Relaxed structures: Sc2AgGeN4

Shear strain was applied to Sc2AgGeN4 between [0001] and [11-20]. The strain is the decrease of the right angle between them, in hundredths of a radian. Indices refer to the conventional cell of the ordered crystal (P-6m2). Only the atoms relaxed in the strained cells.

Sc2AgGeN4 (P-6m2), +0.75% shear strain between [0001] and [11-20], relaxed in PBEsol (VASP):
{"group": "C2", "cell": {"a": 3.591, "b": 6.22, "c": 9.136, "beta": 90.43}, "sites": [["Ag", "2b", 0, 0.6666, 0.5], ["Ge", "2a", 0, 0.6667, 0], ["N", "2a", 0, 0.3333, 0], ["N", "2b", 0, 0.3333, 0.5], ["N", "4c", 0.0021, 0.6667, 0.2123], ["Sc", "4c", 0.0025, 0.3333, 0.2557]]}

Sc2AgGeN4 (P-6m2), +1.5% shear strain between [0001] and [11-20], relaxed in PBEsol (VASP):
{"group": "C2", "cell": {"a": 3.591, "b": 6.22, "c": 9.136, "beta": 90.86}, "sites": [["Ag", "2b", 0, 0.6666, 0.5], ["Ge", "2a", 0, 0.6667, 0], ["N", "2a", 0, 0.3333, 0], ["N", "2b", 0, 0.3333, 0.5], ["N", "4c", 0.0042, 0.6667, 0.2123], ["Sc", "4c", 0.005, 0.3334, 0.2557]]}

Sc2AgGeN4 (P-6m2), +2.25% shear strain between [0001] and [11-20], relaxed in PBEsol (VASP):
{"group": "C2", "cell": {"a": 3.591, "b": 6.22, "c": 9.136, "beta": 91.29}, "sites": [["Ag", "2b", 0, 0.6664, 0.5], ["Ge", "2a", 0, 0.6667, 0], ["N", "2a", 0, 0.3334, 0], ["N", "2b", 0, 0.3332, 0.5], ["N", "4c", 0.0062, 0.6667, 0.2123], ["Sc", "4c", 0.0075, 0.3334, 0.2557]]}
